Relaxed structures: Al0.0625Ga0.9375Sb/In0.125Al0.75Ga0.125Sb on Al0.0625Ga0.9375Sb(110)

Each layer is strained to the substrate's lattice, and an alloy is one quasirandom cell.

Bulk Al0.0625Ga0.9375Sb, strained in its (110) plane (Al0.0625Ga0.9375Sb), relaxed in r2SCAN+rVV10:
{"group": "Pm", "cell": {"a": 8.651, "b": 8.645, "c": 12.226, "beta": 90.0}, "sites": [["Al", "1b", 0.8751, 0.5, 0], ["Ga", "1a", 0.3748, 0, 0], ["Ga", "1a", 0.3748, 0, 0.5], ["Ga", "1a", 0.8748, 0, 0.5], ["Ga", "1a", 0.8748, 0, 0.0001], ["Ga", "1b", 0.3748, 0.5, 0.5], ["Ga", "1b", 0.3749, 0.5, 0.9999], ["Ga", "1b", 0.8748, 0.5, 0.5], ["Ga", "2c", 0.1254, 0.2496, 0.2504], ["Ga", "2c", 0.1255, 0.2497, 0.7496], ["Ga", "2c", 0.6248, 0.2497, 0.7496], ["Ga", "2c", 0.6249, 0.2497, 0.2503], ["Sb", "1a", 0.1249, 0, 0.875], ["Sb", "1a", 0.1251, 0, 0.3754], ["Sb", "1a", 0.6246, 0, 0.3754], ["Sb", "1a", 0.6248, 0, 0.875], ["Sb", "1b", 0.1249, 0.5, 0.3751], ["Sb", "1b", 0.1261, 0.5, 0.8742], ["Sb", "1b", 0.624, 0.5, 0.8743], ["Sb", "1b", 0.6248, 0.5, 0.3751], ["Sb", "2c", 0.3751, 0.2499, 0.1251], ["Sb", "2c", 0.3751, 0.2498, 0.6247], ["Sb", "2c", 0.8751, 0.25, 0.625], ["Sb", "2c", 0.8751, 0.2489, 0.1258]]}

Bulk In0.125Al0.75Ga0.125Sb, strained in its (110) plane (12 Al, 2 Ga, 2 In and 16 Sb atoms), relaxed in r2SCAN+rVV10:
32
Lattice="8.6451 0 0 0 12.226 0 0 0 8.8566" pbc="T T T"
In 0.013 0.003 1.123
Sb 2.154 4.572 1.096
Ga 0.018 6.138 1.119
Al 4.305 6.141 1.115
Sb 2.242 10.593 1.113
Sb 6.402 10.617 1.106
Al 4.306 12.223 1.12
Sb 6.49 4.651 1.19
Sb 4.32 1.518 3.319
Al 2.174 3.09 3.331
Al 6.469 3.087 3.332
Sb 0.012 7.64 3.314
Sb 4.31 7.626 3.33
Al 2.17 9.159 3.331
Al 6.473 9.16 3.333
Sb 0 1.59 3.409
Sb 6.477 4.668 5.449
Sb 2.174 4.586 5.543
Al 0.021 6.144 5.529
Al 4.306 6.144 5.527
Sb 2.161 10.66 5.526
Sb 6.484 10.685 5.538
Al 0.015 12.214 5.521
Al 4.307 12.219 5.522
Sb 0.088 1.526 7.664
Ga 2.179 3.092 7.737
In 6.468 3.1 7.739
Sb 4.324 7.61 7.741
Al 2.17 9.153 7.737
Al 6.475 9.159 7.74
Sb 4.236 1.454 7.75
Sb 8.644 7.622 7.762

A superlattice of the two layers (26 Al, 34 Ga, 4 In and 64 Sb atoms), relaxed in r2SCAN:
128
Lattice="8.6451 0 0 0 12.226 0 0 0 35.0148" pbc="T T T"
Sb 2.163 4.584 1.052
Ga 0.017 6.14 1.078
Ga 4.307 6.139 1.085
Sb 2.167 10.668 1.086
Sb 6.478 10.696 1.06
Al 0.014 12.216 1.09
Ga 4.309 12.211 1.08
Sb 6.485 4.657 1.166
Sb -0.001 1.547 3.244
Sb 4.322 1.536 3.231
Ga 2.164 3.07 3.232
Sb 0.007 7.658 3.248
Ga 6.481 9.179 3.237
Ga 6.481 3.071 3.275
Sb 4.315 7.656 3.252
Ga 2.164 9.179 3.264
Ga 4.323 0.015 5.406
Ga 8.644 0.018 5.404
Sb 2.164 4.596 5.398
Sb 6.48 4.596 5.43
Ga -0.001 6.123 5.41
Ga 4.322 6.123 5.408
Sb 2.16 10.717 5.415
Sb 6.484 10.709 5.402
Sb 4.323 1.538 7.575
Sb 8.644 1.55 7.557
Ga 2.164 3.073 7.564
Ga 6.48 3.072 7.584
Sb 4.321 7.647 7.569
Sb 0 7.651 7.575
Ga 2.164 9.179 7.572
Ga 6.48 9.177 7.566
Al 0 0.01 9.721
Ga 4.321 0.008 9.74
Sb 2.161 4.595 9.735
Sb 6.482 4.597 9.744
Ga 0 6.125 9.745
Ga 4.322 6.126 9.737
Sb 2.167 10.7 9.737
Sb 6.476 10.7 9.734
Sb 4.322 1.533 11.907
Sb 8.644 1.542 11.888
Ga 2.163 3.067 11.901
Ga 6.481 3.067 11.902
Sb 0 7.656 11.909
Sb 4.321 7.659 11.895
Ga 2.163 9.183 11.907
Ga 6.481 9.183 11.907
Ga -0.001 0.012 14.041
Sb 6.476 4.609 14.048
Ga 4.322 6.126 14.041
Ga 4.322 0.011 14.078
Sb 2.167 4.607 14.055
Ga 0 6.126 14.073
Sb 2.159 10.707 14.074
Sb 6.484 10.706 14.078
Sb 8.644 1.605 16.14
Sb 4.322 1.542 16.242
Ga 2.174 3.091 16.22
Ga 6.469 3.089 16.202
Sb 4.322 7.617 16.215
Ga 2.171 9.149 16.216
Ga 6.473 9.15 16.226
Sb -0.001 7.636 16.251
In 0 0.012 18.419
Al 4.323 0.008 18.426
Sb 2.153 4.571 18.427
Sb 6.49 4.572 18.399
Al 4.321 6.11 18.416
Ga 8.644 6.11 18.424
Sb 2.244 10.617 18.41
Sb 6.402 10.61 18.428
Sb 4.321 1.509 20.636
Al 2.175 3.079 20.648
Al 6.469 3.076 20.603
Sb 0.007 7.624 20.612
Sb 4.315 7.608 20.625
Al 2.171 9.148 20.615
Al 6.473 9.145 20.644
Sb 0 1.581 20.721
Sb 6.477 4.661 22.724
Al 0.02 6.134 22.827
Al 4.306 6.136 22.828
Sb 2.161 10.641 22.819
Sb 6.484 10.674 22.844
Al 0.016 12.199 22.827
Al 4.307 12.204 22.827
Sb 2.174 4.58 22.852
Sb 4.236 1.442 25.049
Sb 0.089 1.512 24.971
Ga 2.179 3.08 25.041
In 6.468 3.091 25.021
Sb 4.325 7.6 25.043
Al 2.171 9.14 25.034
Al 6.475 9.149 25.041
Sb 8.643 7.613 25.057
Sb 2.155 4.562 27.253
Sb 6.491 4.638 27.337
Ga 0.018 6.127 27.266
Al 4.306 6.128 27.272
Sb 2.244 10.582 27.266
Sb 6.401 10.607 27.262
In 0.013 12.221 27.293
Al 4.307 12.212 27.273
Sb 4.32 1.512 29.468
Al 2.175 3.082 29.486
Al 6.469 3.08 29.486
Sb 0.012 7.627 29.459
Sb 4.31 7.607 29.491
Al 2.172 9.144 29.479
Al 6.473 9.144 29.482
Sb 0 1.584 29.585
Sb 6.48 4.651 31.613
Sb 2.171 4.57 31.701
Al 0.021 6.132 31.671
Al 4.306 6.133 31.699
Sb 2.161 10.651 31.667
Sb 6.484 10.678 31.675
Al 0.015 12.206 31.699
Al 4.307 12.207 31.662
Sb 4.239 1.441 33.887
Sb 0.092 1.452 33.901
Ga 2.169 3.061 33.89
In 6.484 3.066 33.9
Sb 4.324 7.629 33.901
Sb 8.644 7.626 33.888
Al 2.164 9.167 33.893
Al 6.482 9.173 33.885
